Relaxed crystal structures

BaPd3Sb (Imma), relaxed in r2SCAN:
{"group": "Imma", "cell": {"a": 5.778, "b": 9.594, "c": 8.692}, "sites": [["Ba", "4e", 0, 0.25, 0.4597], ["Pd", "4e", 0, 0.25, 0.8651], ["Pd", "8g", 0.25, 0.5271, 0.25], ["Sb", "4a", 0, 0, 0]]}

Pd5CdSb (P4/mmm), relaxed in r2SCAN:
{"group": "P4/mmm", "cell": {"a": 4.062, "c": 7.334}, "sites": [["Pd", "1a", 0, 0, 0], ["Pd", "4i", 0, 0.5, 0.2707], ["Cd", "1c", 0.5, 0.5, 0], ["Sb", "1b", 0, 0, 0.5]]}

Pd5Ag2Sb (I4/mmm), relaxed in r2SCAN:
{"group": "I4/mmm", "cell": {"a": 4.125, "c": 15.169}, "sites": [["Pd", "2a", 0, 0, 0], ["Pd", "8g", 0, 0.5, 0.1223], ["Ag", "4e", 0, 0, 0.2491], ["Sb", "2b", 0, 0, 0.5]]}

Pd3Sn2Sb (Cmcm), relaxed in r2SCAN:
{"group": "Cmcm", "cell": {"a": 12.22, "b": 7.029, "c": 5.668}, "sites": [["Pd", "4a", 0, 0, 0], ["Pd", "8e", 0.3359, 0, 0], ["Sn", "8g", 0.1695, 0.1635, 0.25], ["Sb", "4c", 0, 0.6721, 0.25]]}

CsPd2Sb (Pmmn), relaxed in r2SCAN:
{"group": "Pmmn", "origin": 2, "cell": {"a": 4.609, "b": 7.391, "c": 6.958}, "sites": [["Cs", "2a", 0.25, 0.25, 0.1118], ["Pd", "4e", 0.25, 0.0637, 0.5882], ["Sb", "2b", 0.25, 0.75, 0.4003]]}

CsPd2Sb (P4/nmm), relaxed in r2SCAN:
{"group": "P4/nmm", "origin": 2, "cell": {"a": 5.405, "c": 9.114}, "sites": [["Pd", "4d", 0, 0, 0], ["Sb", "2c", 0.25, 0.25, 0.2025], ["Cs", "2c", 0.25, 0.25, 0.6682]]}
